Relaxed crystal structures

AcAlO3 (Pm-3m), relaxed in HSEsol:
{"group": "Pm-3m", "cell": {"a": 3.824}, "sites": [["Ac", "1a", 0, 0, 0], ["Al", "1b", 0.5, 0.5, 0.5], ["O", "3c", 0, 0.5, 0.5]]}
